Relaxed surfaces of Pt12Si5 (P4/n)

Miller indices refer to the conventional cell with roughly a = 13.6 Å, c = 5.6 Å. A slab's termination, or an adsorbate's site, needn't be the most stable one. Unless it was free, the lattice is the bulk crystal's, which may come from another functional.

A (111) slab (144 Pt and 60 Si atoms), relaxed in r2SCAN with the first 79 atoms held:
204
Lattice="14.5651 0 0 2.1236 14.4095 0 0 0 28.5737" pbc="T T F"
Pt 6.114 3.871 11.37
Pt 12.127 6.268 11.373
Pt 5.806 13.732 11.373
Si 5.658 8.723 11.459
Pt 10.692 3.695 11.588
Pt 4.721 6.37 11.708
Si 1.392 0.212 11.912
Pt 3.367 3.376 11.86
Si 2.238 7.383 12.12
Si 8.387 0.116 12.283
Pt 2.402 12.583 12.299
Pt 13.246 0.476 12.471
Si 9.455 7.175 12.547
Pt 2.24 9.802 12.493
Pt 9.69 12.223 12.514
Pt 1.209 5.246 12.596
Pt 0.856 2.412 12.692
Pt 5.846 0.36 12.781
Pt 8.383 4.945 12.784
Pt 10.488 1.187 12.851
Pt 14.432 7.667 12.872
Si 14.609 12.614 12.896
Pt 6.99 7.444 13.122
Pt 9.037 9.475 13.063
Si 13.428 5.306 13.165
Pt 13.646 10.374 13.208
Si 7.208 12.511 13.165
Pt 11.599 8.342 13.266
Si 6.027 5.204 13.433
Pt 8.025 2.221 13.478
Pt 12.666 3.048 13.549
Pt 6.204 10.15 13.458
Pt 12.253 12.873 13.546
Pt 3.091 0.996 13.637
Pt 4.862 12.572 13.734
Pt 10.946 5.594 13.815
Pt 3.831 8.016 13.836
Si 11.181 10.643 13.783
Pt 5.267 2.932 13.858
Si 10.126 3.292 14.046
Pt 3.668 5.235 14.031
Si 3.833 10.434 14.209
Si 2.556 3.196 14.418
Pt 0.58 0.032 14.47
Pt 15.915 11.448 14.621
Pt 9.944 14.123 14.741
Si 14.978 9.094 14.871
Pt 14.83 4.086 14.957
Pt 8.509 11.549 14.956
Pt 14.522 13.947 14.959
Pt 13.146 6.663 15.141
Pt 1.436 6.776 15.113
Si 7.631 9.11 15.165
Si 13.78 1.844 15.328
Pt 7.312 4.246 15.264
Pt 7.131 13.939 15.314
Pt 5.713 6.549 15.437
Si 6.353 1.647 15.505
Pt 8.489 6.86 15.455
Si 12.159 14.337 15.626
Pt 10.024 9.124 15.677
Pt 12.799 9.435 15.695
Pt 11.382 2.045 15.817
Si 4.733 14.141 15.804
Pt 11.201 11.738 15.867
Si 10.881 6.874 15.967
Pt 2.512 9.208 16.019
Pt 5.366 9.321 15.99
Pt 3.991 2.038 16.172
Pt 10.003 4.435 16.175
Pt 3.682 11.898 16.175
Si 3.534 6.89 16.261
Pt 8.568 1.861 16.39
Pt 2.598 4.536 16.51
Pt 1.244 1.543 16.662
Si 15.957 12.788 16.714
Si 14.68 5.55 16.922
Pt 14.844 10.75 17.101
Si 8.387 12.692 17.085
Si 3.511 1.956 7.591
Pt 4.523 14.332 7.648
Si 10.645 2.021 7.75
Pt 0.809 2.367 7.789
Pt 11.769 14.26 7.845
Si 4.482 9.094 7.933
Si 0.031 0.154 8.037
Pt 3.363 6.996 7.952
Pt 12.776 3.107 8.06
Si 11.717 9.09 8.066
Pt 1.994 9.56 8.136
Pt 8.097 2.314 8.155
Pt 10.625 6.99 8.23
Pt 4.245 11.437 8.209
Pt 3.01 4.149 8.347
Pt 11.328 11.403 8.3
Si 7.294 0.065 8.375
Si 15.614 7.252 8.368
Pt 9.266 9.482 8.405
Pt 6.638 10.062 8.444
Pt 13.878 10.203 8.352
Pt 15.847 12.321 8.374
Pt 5.468 2.892 8.623
Pt 10.216 4.186 8.615
Si 8.253 7.24 8.613
Pt 12.312 0.37 8.697
Pt 14.808 4.975 8.673
Pt 8.572 12.18 8.656
Si 13.427 12.537 8.701
Pt 4.972 0.146 8.91
Pt 7.355 4.963 8.88
Pt 13.277 7.45 8.991
Si 12.334 5.229 9.057
Pt 5.892 7.384 9.107
Si 6.187 12.33 9.227
Si 4.922 5.211 9.357
Pt 2.69 1.699 9.853
Pt 3.365 13.418 9.875
Si 2.568 11.053 10.03
Pt 10.023 1.508 10.051
Pt 14.456 1.455 10.206
Pt 2.311 6.008 10.224
Pt 10.635 13.383 10.193
Pt 3.649 8.682 10.296
Si 1.361 3.738 10.441
Pt 15.312 8.551 10.414
Si 9.762 10.967 10.354
Si 8.489 3.646 10.503
Pt 9.368 6.08 10.476
Pt 7.195 1.43 10.617
Pt 7.858 8.492 10.689
Pt 10.687 8.678 10.664
Si 12.188 1.857 10.893
Pt 14.936 11.243 10.892
Si 4.812 1.64 11.013
Pt 13.539 3.942 11.037
Pt 12.113 10.996 11.013
Pt 13.346 13.486 10.966
Pt 7.443 11.214 11.144
Si 13.04 8.74 11.17
Pt 4.662 11.08 11.214
Si 7.334 5.365 17.334
Pt 14.646 7.982 17.256
Pt 7.563 10.376 17.31
Pt 13.667 3.439 17.446
Pt 13.306 13.102 17.372
Pt 13.242 0.668 17.554
Pt 6.269 3.105 17.567
Pt 5.821 12.934 17.589
Pt 10.454 13.778 17.566
Pt 12.384 5.906 17.731
Si 12.484 10.778 17.738
Pt 4.942 5.596 17.937
Pt 6.882 7.652 17.892
Si 11.316 3.579 17.979
Pt 9.439 6.54 18.008
Pt 11.487 8.552 18.008
Si 5.153 10.612 18.007
Pt 5.767 0.4 18.075
Pt 4.095 8.27 18.205
Si 3.956 3.363 18.285
Pt 10.063 11.054 18.292
Pt 2.939 13.478 18.329
Pt 10.454 1.27 18.398
Pt 8.846 3.748 18.538
Pt 1.76 6.234 18.516
Pt 2.801 10.718 18.496
Si 9.004 8.813 18.694
Pt 3.128 1.09 18.762
Si 7.877 1.46 18.781
Pt 1.605 3.463 18.787
Si 1.652 8.639 18.967
Si 0.51 1.355 19.121
Pt 13.723 9.548 19.468
Pt 7.682 12.229 19.602
Pt 14.996 12.201 19.568
Pt 12.215 11.946 19.837
Pt 12.238 2.681 19.948
Si 12.715 7.336 19.899
Pt 6.243 9.587 19.872
Si 13.402 14.031 19.896
Pt 10.789 5.051 19.964
Si 5.447 7.231 20.081
Pt 4.867 11.94 20.089
Pt 4.976 2.604 20.273
Pt 3.495 4.918 20.254
Pt 13.426 5.058 20.302
Si 6.109 13.981 20.39
Pt 10.999 14.399 20.402
Pt 10.48 7.768 20.45
Si 9.902 12.266 20.456
Pt 13.395 0.376 20.592
Pt 6.163 4.988 20.554
Si 8.522 4.994 20.615
Pt 7.818 7.275 20.562
Si 2.554 12.255 20.593
Si 1.193 5.018 20.708
Pt 15.001 7.319 20.692
Pt 3.202 7.655 20.7
Pt 8.898 9.972 20.676
Pt 6.162 0.285 20.83
Pt 7.603 2.633 20.768
Pt 3.709 14.368 20.849
Pt 1.586 9.971 20.864
Pt 14.727 2.748 20.99

A (211) slab (144 Pt and 60 Si atoms), relaxed in r2SCAN:
204
Lattice="14.5651 0 0 -4.2471 16.9379 0 0 0 25.9256" pbc="T T F"
Pt 2.648 0.364 7.598
Pt 0.174 1.361 7.553
Pt 1.415 14.192 7.634
Pt 7.804 14.418 7.619
Pt 7.75 1.324 7.653
Si 1.857 16.573 7.659
Pt 3.31 6.126 7.822
Pt 10.559 6.091 7.791
Pt 3.509 8.898 7.84
Pt 7.993 9.109 7.843
Pt -1.155 12.088 7.812
Pt 6.192 16.824 7.813
Pt 10.796 8.785 7.858
Pt 0.721 8.947 7.866
Si 8.69 16.6 7.88
Si 3.406 3.564 8.023
Si 10.657 3.627 8.002
Si 0.994 6.616 7.97
Si 8.285 6.739 8.004
Pt 1.708 11.514 7.979
Pt 5.806 12.226 8.035
Si 3.57 13.049 7.966
Si 11.19 13.12 7.953
Pt 3.926 15.392 8.024
Pt -3.722 15.473 7.954
Pt 1.121 4.17 8.071
Pt 8.372 4.183 8.125
Pt -1.391 7.214 8.073
Pt 5.881 7.305 8.101
Si -1.582 9.692 8.064
Si 5.703 9.811 8.095
Pt 8.997 11.941 8.139
Pt 4.921 1.715 8.357
Pt 12.173 1.866 8.474
Pt 5.548 4.427 8.62
Pt 12.866 4.478 8.579
Pt 11.34 11.168 9.439
Pt 0.269 16.009 9.355
Si 6.945 2.645 9.492
Si -0.321 2.717 9.509
Si 0.415 12.996 9.534
Si 9.363 9.881 9.597
Pt 2.19 2.04 9.719
Pt 9.557 2.012 9.652
Si 2.134 9.795 9.676
Si 7.61 13.157 9.671
Pt -1.731 14.079 9.684
Si -2.103 16.474 9.656
Pt 3.793 11.522 9.929
Si 5.215 16.446 9.884
Pt 14.308 0.23 10.034
Si 12.161 6.328 10.038
Si 4.856 6.442 10.045
Pt -0.283 10.539 9.969
Pt 7.026 10.747 10.003
Pt 10.038 13.811 10.034
Pt 7.054 0.083 10.079
Pt 0.164 5.905 10.13
Pt 7.403 5.908 10.096
Pt 5.42 14.062 10.113
Pt 7.734 15.632 10.071
Pt 2.964 4.687 10.194
Pt 10.253 4.718 10.203
Pt 2.516 7.427 10.223
Pt 9.699 7.445 10.155
Pt 2.575 14.064 10.215
Pt 12.158 8.688 10.349
Pt 4.838 8.943 10.294
Pt 8.003 3.461 11.525
Pt 3.508 0.309 11.615
Si 3.561 2.824 11.602
Pt 0.685 3.519 11.553
Pt 5.32 4.643 11.615
Pt 10.663 0.508 11.693
Si 10.715 2.904 11.726
Pt 12.581 4.655 11.711
Pt 1.427 12.039 11.686
Pt -2.95 15.549 11.735
Pt 5.817 1.843 11.777
Pt 8.543 9.312 11.806
Pt 8.566 12.334 11.8
Pt 0.206 14.585 11.764
Pt 13.075 1.896 11.857
Pt 1.228 9.247 11.884
Pt -1.378 12.166 11.869
Si 10.939 12.927 12.046
Si 8.896 16.423 11.994
Si 8.531 6.619 12.107
Pt 6.13 7.341 12.125
Pt 4.097 15.58 12.055
Si 1.263 6.6 12.164
Pt -1.087 7.288 12.245
Si -1.151 9.754 12.203
Si 6.149 9.779 12.176
Pt 11.063 10.446 12.196
Pt 5.837 12.184 12.18
Si 3.612 13.026 12.162
Si 1.731 16.371 12.188
Pt 3.776 10.401 12.475
Pt 6.842 14.82 12.611
Pt 3.356 7.608 12.934
Pt 10.666 7.604 12.892
Pt 2.715 4.871 12.991
Pt 9.97 4.875 13.034
Pt 9.546 14.596 13.314
Pt 2.295 2.078 13.451
Pt 0.234 0.295 13.746
Pt 9.573 2.032 13.73
Si -0.078 2.699 13.75
Si 7.222 2.724 13.722
Pt 7.158 5.19 13.681
Si 0.093 13.045 13.738
Pt -0.059 5.137 13.801
Si 4.808 5.879 13.761
Si 12.105 5.859 13.819
Si -1.788 16.391 13.764
Si 7.493 12.994 13.932
Pt -2.274 13.837 13.871
Si 5.45 16.489 13.88
Pt 4.843 3.232 14.042
Pt 12.069 0.145 14.126
Pt 7.448 0.313 14.057
Pt 12.093 3.167 14.12
Pt 0.253 10.636 14.149
Pt 7.561 10.582 14.068
Pt 4.643 0.439 14.24
Pt 8.055 7.823 14.215
Si 9.921 9.574 14.199
Pt 9.973 11.971 14.233
Pt 4.774 13.868 14.191
Pt 1.617 14.831 14.161
Pt 0.751 7.836 14.311
Si 2.51 9.654 14.324
Pt 2.563 12.17 14.311
Pt -1.932 9.018 14.4
Pt 5.386 8.96 14.373
Pt 1.233 3.536 15.632
Pt 8.478 3.791 15.577
Pt 3.555 5.052 15.703
Pt 3.107 7.792 15.732
Pt 10.383 7.761 15.723
Pt -0.751 15.353 15.711
Pt 10.937 5.034 15.771
Pt -1.333 6.571 15.83
Pt 5.907 6.574 15.796
Pt -0.983 12.395 15.846
Pt -3.597 15.354 15.812
Pt 13.61 1.732 15.923
Si 1.215 6.037 15.881
Si 8.475 6.151 15.888
Pt 6.328 12.249 15.892
Pt 8.655 13.785 15.855
Pt 6.351 15.606 15.892
Pt 2.278 0.957 15.997
Pt 6.354 1.94 15.956
Si 11.173 12.97 16.042
Si 3.936 2.684 16.249
Pt 3.881 10.439 16.207
Pt 3.554 15.338 16.242
Si 11.273 2.598 16.329
Pt 11.079 10.467 16.273
Si 3.926 12.942 16.27
Si 8.779 16.259 16.255
Si -0.875 9.834 16.434
Si 6.392 9.761 16.416
Si 1.409 16.421 16.392
Pt 9.296 1.311 16.487
Pt 1.555 13.408 16.57
Pt 7.77 8.001 17.346
Pt 0.523 8.051 17.306
Pt 8.463 10.613 17.452
Pt 1.15 10.764 17.569
Pt 11.639 0.537 17.786
Si 0.368 2.668 17.831
Pt 0.19 5.174 17.824
Pt 12.264 8.295 17.801
Pt 0.264 0.253 17.891
Pt 4.362 0.964 17.946
Si 7.653 2.787 17.862
Pt 7.462 5.264 17.853
Si 12.351 5.739 17.921
Pt 4.95 8.309 17.854
Si 2.665 8.915 17.902
Si 9.979 8.852 17.924
Pt -2.102 14.025 17.901
Si 5.077 5.863 17.956
Si 7.699 12.816 18.045
Pt 5.545 13.944 17.971
Si 5.199 16.297 17.973
Si -1.746 16.367 17.96
Pt 7.226 0.391 18.114
Pt 12.643 3.369 18.083
Pt 5.349 3.531 18.06
Pt 2.562 3.581 18.085
Pt 9.84 3.694 18.068
Pt 2.761 6.353 18.104
Pt 10.077 6.388 18.135
Pt 10.197 12.593 18.112
Pt -1.68 11.155 18.273
Pt 3.423 12.115 18.328
Si -0.033 12.844 18.267
Pt 8.585 14.999 18.307
Pt 0.409 15.225 18.292
Pt 5.897 11.118 18.372

A (111) slab (144 Pt and 60 Si atoms), relaxed in r2SCAN with the first 76 atoms held:
204
Lattice="14.5651 0 0 2.1236 14.4095 0 0 0 28.4173" pbc="T T F"
Pt 4.721 6.37 11.5
Si 1.392 0.212 11.703
Pt 3.367 3.376 11.651
Si 2.238 7.383 11.912
Si 8.387 0.116 12.075
Pt 2.402 12.583 12.09
Pt 13.246 0.476 12.263
Si 9.455 7.175 12.338
Pt 2.24 9.802 12.285
Pt 9.69 12.223 12.306
Pt 1.209 5.246 12.387
Pt 0.856 2.412 12.484
Pt 5.846 0.36 12.572
Pt 10.488 1.187 12.643
Pt 8.383 4.945 12.575
Pt 14.432 7.667 12.663
Si 14.609 12.614 12.688
Pt 6.99 7.444 12.913
Pt 9.037 9.475 12.855
Si 13.428 5.306 12.956
Pt 13.646 10.374 12.999
Si 7.208 12.511 12.956
Pt 11.599 8.342 13.058
Si 6.027 5.204 13.225
Pt 6.204 10.15 13.249
Pt 8.025 2.221 13.27
Pt 12.666 3.048 13.34
Pt 12.253 12.873 13.338
Pt 3.091 0.996 13.429
Pt 4.862 12.572 13.525
Pt 5.267 2.932 13.65
Pt 10.946 5.594 13.607
Pt 3.831 8.016 13.628
Si 11.181 10.643 13.574
Si 10.126 3.292 13.838
Pt 3.668 5.235 13.822
Si 3.833 10.434 14.001
Si 2.556 3.196 14.209
Pt 0.58 0.032 14.261
Pt 15.915 11.448 14.413
Pt 9.944 14.123 14.533
Pt 14.83 4.086 14.748
Si 14.978 9.094 14.662
Pt 8.509 11.549 14.748
Pt 14.522 13.947 14.751
Pt 13.146 6.663 14.933
Pt 1.436 6.776 14.904
Si 7.631 9.11 14.956
Si 13.78 1.844 15.119
Pt 7.312 4.246 15.056
Pt 7.131 13.939 15.106
Pt 5.713 6.549 15.228
Pt 8.489 6.86 15.246
Si 6.353 1.647 15.297
Si 12.159 14.337 15.418
Pt 10.024 9.124 15.468
Pt 12.799 9.435 15.486
Pt 11.382 2.045 15.609
Si 4.733 14.141 15.595
Pt 11.201 11.738 15.659
Si 10.881 6.874 15.758
Pt 2.512 9.208 15.81
Pt 5.366 9.321 15.782
Pt 3.991 2.038 15.964
Pt 10.003 4.435 15.967
Pt 3.682 11.898 15.966
Si 3.534 6.89 16.052
Pt 8.568 1.861 16.182
Pt 2.598 4.536 16.302
Pt 1.244 1.543 16.453
Si 15.957 12.788 16.505
Si 14.68 5.55 16.714
Pt 14.844 10.75 16.892
Si 8.387 12.692 16.877
Pt 14.681 7.968 17.087
Pt 13.246 13.052 17.065
Si 10.638 2.039 7.547
Pt 4.511 14.339 7.517
Pt 0.773 2.434 7.642
Pt 3.375 6.98 7.746
Si 4.486 9.099 7.748
Pt 11.776 14.292 7.652
Si 11.717 9.122 7.833
Si 0.08 0.172 7.851
Pt 12.746 3.147 7.874
Pt 1.998 9.562 7.938
Pt 8.075 2.33 7.959
Pt 10.632 7.008 8.006
Pt 4.226 11.432 7.991
Pt 13.887 10.24 8.121
Pt 11.34 11.426 8.102
Si 7.286 0.088 8.165
Pt 3.012 4.165 8.188
Si 15.624 7.281 8.156
Pt 9.277 9.488 8.193
Pt 6.649 10.087 8.224
Pt 15.866 12.347 8.179
Pt 10.198 4.203 8.409
Si 8.258 7.247 8.387
Pt 8.584 12.185 8.443
Pt 12.344 0.4 8.501
Pt 14.777 5.04 8.476
Si 13.439 12.57 8.488
Pt 5.425 2.884 8.594
Pt 4.99 0.129 8.688
Pt 7.336 4.985 8.656
Si 12.318 5.281 8.82
Pt 13.273 7.512 8.772
Pt 5.901 7.41 8.887
Si 6.186 12.337 8.995
Si 4.908 5.245 9.149
Pt 2.826 1.758 9.452
Pt 3.4 13.401 9.699
Si 2.564 11.049 9.836
Pt 10.054 1.545 9.859
Pt 14.532 1.447 10.023
Pt 2.315 6.016 10.03
Pt 10.626 13.406 9.981
Si 1.412 3.682 10.145
Pt 3.681 8.687 10.112
Si 9.761 10.972 10.142
Pt 15.32 8.556 10.212
Si 8.495 3.681 10.285
Pt 9.366 6.099 10.263
Pt 7.239 1.493 10.465
Pt 7.862 8.5 10.474
Pt 10.697 8.676 10.456
Si 4.812 1.636 10.746
Si 12.224 1.899 10.688
Pt 14.922 11.244 10.681
Pt 13.592 3.936 10.839
Pt 12.096 11.013 10.821
Pt 13.344 13.498 10.754
Pt 7.444 11.217 10.93
Si 13.046 8.763 10.967
Pt 4.668 11.092 11.012
Pt 6.108 3.955 11.122
Pt 12.163 6.261 11.102
Pt 5.823 13.719 11.118
Si 5.686 8.748 11.302
Pt 10.686 3.758 11.391
Si 7.304 5.371 17.123
Pt 7.586 10.37 17.116
Pt 13.642 3.443 17.179
Pt 13.226 0.613 17.311
Pt 6.267 3.123 17.368
Pt 5.829 12.926 17.364
Pt 10.456 13.786 17.384
Pt 12.374 5.915 17.513
Si 12.46 10.764 17.509
Pt 4.909 5.609 17.732
Pt 6.85 7.662 17.682
Pt 9.385 6.517 17.812
Pt 11.39 8.537 17.779
Si 5.127 10.629 17.797
Pt 5.784 0.409 17.851
Si 11.302 3.59 17.862
Pt 4.097 8.306 18.006
Si 3.932 3.365 18.077
Pt 10.096 11.096 18.121
Pt 2.982 13.546 18.136
Pt 10.489 1.254 18.161
Pt 8.862 3.726 18.329
Pt 1.766 6.2 18.324
Pt 2.764 10.72 18.296
Pt 3.175 1.097 18.507
Si 8.984 8.817 18.537
Si 7.878 1.462 18.593
Pt 1.556 3.407 18.581
Si 1.664 8.63 18.853
Si 0.309 1.367 18.984
Pt 13.632 9.416 19.202
Pt 15.048 12.416 19.216
Pt 7.665 12.232 19.39
Pt 12.552 2.435 19.552
Pt 6.271 9.649 19.644
Pt 10.792 5.112 19.74
Si 12.657 7.152 19.704
Pt 12.292 12.033 19.664
Si 13.515 14.275 19.84
Si 5.473 7.284 19.868
Pt 4.829 12.02 19.851
Pt 5.031 2.589 20.035
Pt 3.499 4.863 20.04
Pt 13.5 4.909 19.98
Si 6.186 14.028 20.147
Pt 8.977 0.055 20.225
Si 9.89 12.369 20.249
Pt 6.171 5.026 20.333
Pt 7.856 7.297 20.332
Pt 10.514 7.848 20.307
Si 8.529 4.996 20.394
Si 1.215 4.95 20.532
Pt 14.973 7.232 20.475
Pt 3.181 7.615 20.477
Pt 8.943 10.037 20.496
Si 2.577 12.496 20.465
Pt 6.268 0.255 20.612
Pt 7.642 2.645 20.583
Pt 1.734 0.14 20.668
Pt 1.552 10.223 20.696
Pt 13.551 0.199 20.757
Pt 14.898 2.651 20.942
Si 13.949 10.965 20.935

A (121) slab (144 Pt and 60 Si atoms), relaxed in r2SCAN with the first 80 atoms held:
204
Lattice="14.5651 0 0 4.2471 16.9379 0 0 0 26.8116" pbc="T T F"
Si 2.686 7.493 11.102
Pt 12.277 2.655 11.172
Pt 10.762 5.186 11.175
Pt 7.136 11.15 11.206
Pt 14.885 14.301 11.195
Pt 7.987 4.892 11.281
Pt 14.526 11.493 11.301
Si 6.106 8.966 11.356
Pt 15.42 5.086 11.531
Pt 3.709 5.202 11.527
Pt 10.243 13.528 11.497
Pt 7.764 16.682 11.525
Pt 10.842 0.127 11.695
Si 13.454 9.287 11.706
Si 9.481 11.254 11.769
Pt 17.643 13.727 11.761
Pt 6.264 0.357 11.854
Si 16.882 11.428 11.998
Si 12.784 13.436 12.043
Pt 9.585 2.732 12.099
Pt 13.655 0.465 12.193
Pt 8.478 8.907 12.157
Pt 15.919 9.192 12.334
Pt 2.538 2.666 12.439
Pt 6.105 6.752 12.4
Si 5.789 13.633 12.372
Pt 11.963 11.162 12.475
Si 8.626 0.172 12.604
Pt 4.676 11.568 12.579
Si 1.488 0.411 12.719
Pt 11.31 8.371 12.727
Pt 13.873 7.227 12.854
Si 9.13 15.188 12.862
Pt 5.942 4.03 13.002
Si 16.557 15.427 12.976
Pt 13.22 4.436 13.106
Pt 8.079 12.932 13.142
Si 4.829 1.965 13.209
Pt 9.264 6.406 13.247
Pt 4.513 8.846 13.181
Pt 2.14 6.692 13.423
Pt 11.528 15.134 13.388
Si 12.399 2.163 13.538
Pt 15.598 12.866 13.482
Si 8.301 4.17 13.583
Pt 4.354 15.241 13.726
Pt 7.54 1.871 13.82
Si 1.137 4.345 13.812
Si 11.729 6.311 13.875
Pt 14.341 15.472 13.886
Pt 9.763 10.513 14.049
Pt 14.94 2.07 14.084
Pt 6.909 10.397 14.054
Pt 7.1 15.854 14.056
Si 4.511 6.633 14.224
Pt 10.657 4.106 14.28
Pt 17.196 10.707 14.3
Pt 10.298 1.297 14.386
Pt 3.482 4.448 14.375
Pt 14.421 10.413 14.406
Pt 12.906 12.943 14.409
Si 7.931 8.105 14.479
Pt 5.364 0.077 14.581
Si 15.279 8.173 14.765
Pt 5.747 12.941 14.759
Pt 6.995 5.777 14.907
Si 12.028 10.545 14.9
Pt 3.13 1.703 15.085
Si 4.81 10.613 15.187
Pt 12.761 0.483 15.28
Pt 14.4 5.775 15.257
Pt 12.886 8.305 15.26
Pt 9.259 14.27 15.291
Pt 10.111 8.011 15.366
Si 8.23 12.086 15.441
Pt 16.65 14.612 15.386
Pt 5.641 2.864 15.61
Pt 2.978 8.205 15.616
Pt 5.833 8.321 15.612
Pt 12.367 16.648 15.582
Pt 12.542 10.891 7.131
Pt 4.928 8.167 7.349
Pt 12.329 8.186 7.474
Pt 13.08 13.459 7.504
Pt 8.216 10.266 7.625
Si 3.888 6.071 7.705
Si 11.211 6.134 7.823
Si 7.251 8.14 7.806
Pt 15.694 10.213 7.799
Pt 5.754 13.95 7.758
Pt 8.53 13.996 7.849
Si 10.56 10.148 7.93
Si 14.671 8.062 7.971
Pt 6.372 5.823 8.107
Pt 12.329 15.981 8.218
Pt 1.719 5.195 8.344
Si 3.494 10.043 8.253
Pt 9.029 5.183 8.427
Pt 13.671 5.902 8.385
Pt 9.69 7.923 8.398
Si 10.923 13.928 8.424
Pt 15.588 14.124 8.431
Pt 2.463 7.871 8.535
Pt 4.789 16.379 8.562
Pt 4.183 3.966 8.689
Pt 11.624 4.024 8.741
Si 7.139 12.154 8.687
Si 7.123 15.71 8.736
Si 14.518 12.004 8.821
Si 3.554 14.155 8.777
Pt 3.793 0.914 9.026
Pt 5.821 10.1 9.025
Pt 11.206 1.23 9.141
Pt 7.033 3.29 9.106
Pt 9.555 11.963 9.302
Si 14.439 16.029 9.35
Si 6.207 1.063 9.396
Pt 14.363 3.459 9.37
Pt 13.46 9.772 9.401
Pt 17.015 12.002 9.448
Si 13.611 1.196 9.579
Pt 9.813 15.736 9.561
Si 9.538 3.228 9.655
Pt 12.269 12.448 9.896
Si 2.234 3.591 10.024
Pt 4.772 7.228 10.023
Pt 17.013 15.906 9.958
Pt 8.526 1.121 10.069
Pt 7.6 7.376 10.055
Pt 5.071 12.679 10.067
Pt 1.375 1.379 10.306
Pt 12.243 7.312 10.331
Pt 15.012 7.541 10.316
Pt 10.768 9.762 10.343
Si 5.783 4.906 10.374
Pt 7.529 14.018 10.543
Si 13.124 5.018 10.691
Pt 3.613 9.759 10.694
Si 9.881 7.4 10.833
Pt 12.365 15.383 10.781
Pt 4.933 2.568 10.894
Pt 5.211 15.521 11.094
Pt 12.979 3.245 15.746
Si 15.525 12.45 15.795
Pt 8.415 3.495 15.896
Pt 5.208 16.862 15.868
Si 11.559 14.384 16.087
Si 4.416 14.593 16.125
Si 14.932 16.555 16.093
Pt 11.67 5.866 16.193
Pt 1.206 3.566 16.325
Pt 10.564 12.025 16.26
Pt 4.577 5.9 16.44
Pt 8.151 9.828 16.367
Si 7.932 16.757 16.426
Pt 3.412 12.346 16.458
Pt 14.032 14.341 16.461
Pt 6.837 14.637 16.621
Pt 16.01 10.344 16.762
Pt 13.472 11.411 16.784
Si 7.117 1.43 16.943
Si 10.852 3.362 16.851
Si 3.633 3.467 17.035
Pt 6.537 11.879 17.135
Si 14.497 1.605 17.157
Pt 8.047 7.179 17.161
Pt 15.364 7.556 17.212
Pt 10.237 16.173 17.219
Pt 9.589 1.388 17.342
Pt 11.395 9.548 17.273
Si 7.061 5.084 17.35
Pt 4.263 9.828 17.474
Si 14.582 5.316 17.636
Pt 17.871 16.049 17.726
Pt 2.359 1.467 17.757
Si 10.4 7.344 17.795
Pt 9.612 5.026 17.91
Pt 12.32 1.655 17.963
Si 3.257 7.548 17.99
Pt 2.423 5.323 18.07
Pt 5.067 1.763 18.17
Pt 12.811 7.372 18.182
Pt 12.177 13.381 18.239
Pt 9.459 13.747 18.253
Pt 12.564 4.479 18.356
Pt 5.623 7.587 18.367
Si 14.116 9.399 18.448
Pt 4.872 13.841 18.389
Pt 15.264 16.129 18.359
Pt 7.569 3.109 18.547
Pt 5.186 4.49 18.634
Si 6.715 9.714 18.56
Si 10.231 11.408 18.67
Pt 7.978 16.161 18.692
Pt 9.083 9.233 18.784
Pt 16.782 13.789 18.783
Si 14.415 13.912 18.807
Si 17.419 11.482 18.876
Si 7.173 13.898 18.947
Pt 16.513 9.213 19.145
Pt 15.011 11.648 19.207
Pt 12.424 10.871 19.395
Pt 7.95 11.712 19.421
Pt 5.15 11.355 19.507
